Relaxed crystal structures

Ta2C (P-31m), relaxed in r2SCAN:
{"group": "P-31m", "cell": {"a": 5.405, "c": 4.906}, "sites": [["Ta", "6k", 0.338, 0, 0.2472], ["C", "1a", 0, 0, 0], ["C", "2d", "1/3", "2/3", 0.5]]}
